Relaxed structures: Fd-3m Si(100) on P-3m1 MgO2H2(0001)

3 cells of Si(100) on 5 of MgO2H2(0001), with [001] along [1-100]; the film is strained by −0.5% and −4.3% in the plane and +2.2% along its normal. The learned potential PET-MAD placed the film on the substrate, for up to three pairs of terminations. DFT then relaxed up to 6 Å on each side of the interface, with the rest of the substrate held and the rest of the film rigid, and the same atoms of each slab alone.

The interface (H46Mg20O40Si51), relaxed in r2SCAN+rVV10:
157
Lattice="0 5.4035 0 -7.7993 -2.7018 0 0 0 57.6" pbc="T T F"
H -6.228 -1.811 7.056
H -7.788 0.891 7.056
H -4.668 0.891 7.056
H -1.549 0.891 7.056
H -3.109 3.593 7.056
O -6.234 -1.805 8.011
O -7.794 0.896 8.011
O -4.675 0.896 8.011
O -1.555 0.896 8.011
O -3.115 3.598 8.011
Mg -6.235 -0.004 9.034
Mg -3.115 -0.004 9.034
Mg -7.795 2.698 9.034
Mg -4.675 2.698 9.034
Mg -1.555 2.698 9.034
O -7.793 -0.906 10.081
O -4.673 -0.906 10.081
O -6.233 1.796 10.081
O -3.113 1.796 10.081
O -1.553 4.498 10.081
H -7.797 -0.904 11.04
H -4.678 -0.904 11.04
H -6.237 1.798 11.04
H -3.118 1.798 11.04
H -1.558 4.5 11.04
H -6.239 -1.801 11.661
H -4.68 0.901 11.661
H -1.56 0.901 11.661
H -3.12 3.602 11.661
H 0 3.602 11.661
O -6.239 -1.801 12.625
O -4.68 0.901 12.625
O -1.56 0.901 12.625
O -3.12 3.602 12.625
O 0 3.602 12.625
Mg -6.239 0 13.663
Mg -3.12 0 13.663
Mg 0 0 13.663
Mg -4.68 2.702 13.663
Mg -1.56 2.702 13.663
O -4.68 -0.901 14.701
O -6.239 1.801 14.701
O -3.12 1.801 14.701
O 0 1.801 14.701
O -1.56 4.503 14.701
H -4.68 -0.901 15.666
H -6.239 1.801 15.666
H -3.12 1.801 15.666
H 0 1.801 15.666
H -1.56 4.503 15.666
H -6.239 -1.801 16.234
H -4.68 0.901 16.234
H -1.56 0.901 16.234
H -3.12 3.602 16.234
H 0 3.602 16.234
O -6.239 -1.801 17.199
O -4.68 0.901 17.199
O -1.56 0.901 17.199
O -3.12 3.602 17.199
O 0 3.602 17.199
Mg -6.239 0 18.237
Mg -3.12 0 18.237
Mg 0 0 18.237
Mg -4.68 2.702 18.237
Mg -1.56 2.702 18.237
O -4.68 -0.901 19.275
O -6.239 1.801 19.275
O -3.12 1.801 19.275
O 0 1.801 19.275
O -1.56 4.503 19.275
H -4.69 -0.914 20.235
H -6.205 1.839 20.234
H -3.109 1.791 20.236
H -0.04 1.828 20.234
H -1.55 4.462 20.235
H -3.136 3.599 20.842
H -6.287 -1.76 20.882
H -1.542 0.848 20.862
H -7.727 0.925 20.865
H -4.677 0.875 20.87
O -6.239 -1.798 21.841
O -7.778 0.899 21.824
O -4.671 0.89 21.831
O -1.544 0.891 21.822
O -3.117 3.597 21.803
Mg -1.552 2.697 22.83
Mg -6.229 -0.002 22.894
Mg -3.109 -0.008 22.866
Mg -7.785 2.698 22.891
Mg -4.669 2.695 22.856
O -4.664 -0.913 23.901
O -6.22 1.796 23.904
O -3.103 1.799 23.889
O -0.002 1.805 23.921
O -1.545 4.488 23.871
H -3.079 1.842 24.845
H -1.591 4.436 24.827
H -4.621 -0.991 24.854
H -6.185 1.83 24.861
H -0.089 1.942 24.864
Si -2.59 3.947 27.038
Si -6.784 2.873 27.182
Si -4.156 0.129 27.606
Si -6.232 -0.593 28.328
Si -3.491 2.222 28.357
Si -0.92 4.958 28.37
Si -7.494 0.791 29.747
Si -2.209 0.857 29.802
Si -4.915 3.421 29.774
Si -3.577 -0.551 31.124
Si -6.209 2.118 31.18
Si -0.958 2.18 31.213
Si -7.476 -1.898 32.556
Si -4.876 0.804 32.556
Si -2.276 3.506 32.556
Si -6.176 -0.547 33.943
Si -3.576 2.155 33.943
Si -0.976 4.856 33.943
Si -7.476 0.804 35.33
Si -2.276 0.804 35.33
Si -4.876 3.506 35.33
Si -3.576 -0.547 36.717
Si -6.176 2.155 36.717
Si -0.976 2.155 36.717
Si -7.476 -1.898 38.105
Si -4.876 0.804 38.105
Si -2.276 3.506 38.105
Si -6.176 -0.547 39.492
Si -3.576 2.155 39.492
Si -0.976 4.856 39.492
Si -7.476 0.804 40.879
Si -2.276 0.804 40.879
Si -4.876 3.506 40.879
Si -3.576 -0.547 42.266
Si -6.176 2.155 42.266
Si -0.976 2.155 42.266
Si -7.476 -1.898 43.653
Si -4.876 0.804 43.653
Si -2.276 3.506 43.653
Si -6.178 -0.544 45.035
Si -3.578 2.158 45.035
Si -0.979 4.859 45.035
Si -7.496 0.788 46.42
Si -2.297 0.788 46.42
Si -4.896 3.49 46.42
Si -3.603 -0.559 47.8
Si -6.203 2.143 47.8
Si -1.003 2.143 47.8
Si -7.267 -1.684 49.121
Si -4.667 1.018 49.121
Si -2.068 3.72 49.121
H -6.201 -0.669 49.323
H -3.602 2.032 49.323
H -1.002 4.734 49.323
H -7.655 -2.032 50.509
H -5.056 0.67 50.509
H -2.456 3.372 50.509

The strained slab of Fd-3m Si(100) alone (H6Si51), relaxed in r2SCAN+rVV10:
57
Lattice="0 5.4035 0 -7.7993 -2.7018 0 0 0 38.4" pbc="T T F"
Si -2.519 3.923 7.412
Si -6.715 2.842 7.669
Si -4.077 0.096 8.087
Si -6.168 -0.616 8.804
Si -3.43 2.216 8.783
Si -0.878 4.922 8.813
Si -7.453 0.761 10.201
Si -2.168 0.823 10.24
Si -4.86 3.376 10.229
Si -3.531 -0.586 11.573
Si -6.164 2.082 11.632
Si -0.917 2.141 11.659
Si -7.43 -1.934 13.005
Si -4.83 0.767 13.005
Si -2.23 3.469 13.005
Si -6.13 -0.583 14.392
Si -3.53 2.118 14.392
Si -0.93 4.82 14.392
Si -7.43 0.767 15.779
Si -2.23 0.767 15.779
Si -4.83 3.469 15.779
Si -3.53 -0.583 17.167
Si -6.13 2.118 17.167
Si -0.93 2.118 17.167
Si -7.43 -1.934 18.554
Si -4.83 0.767 18.554
Si -2.23 3.469 18.554
Si -6.13 -0.583 19.941
Si -3.53 2.118 19.941
Si -0.93 4.82 19.941
Si -7.43 0.767 21.328
Si -2.23 0.767 21.328
Si -4.83 3.469 21.328
Si -3.53 -0.583 22.715
Si -6.13 2.118 22.715
Si -0.93 2.118 22.715
Si -7.43 -1.934 24.103
Si -4.83 0.767 24.103
Si -2.23 3.469 24.103
Si -6.132 -0.58 25.484
Si -3.532 2.121 25.484
Si -0.932 4.823 25.484
Si -7.45 0.752 26.869
Si -2.251 0.752 26.869
Si -4.85 3.454 26.869
Si -3.557 -0.595 28.249
Si -6.156 2.107 28.249
Si -0.957 2.107 28.249
Si -7.221 -1.72 29.57
Si -4.621 0.982 29.57
Si -2.022 3.684 29.57
H -6.155 -0.706 29.772
H -3.555 1.996 29.772
H -0.956 4.698 29.772
H -7.609 -2.068 30.958
H -5.009 0.634 30.958
H -2.41 3.336 30.958
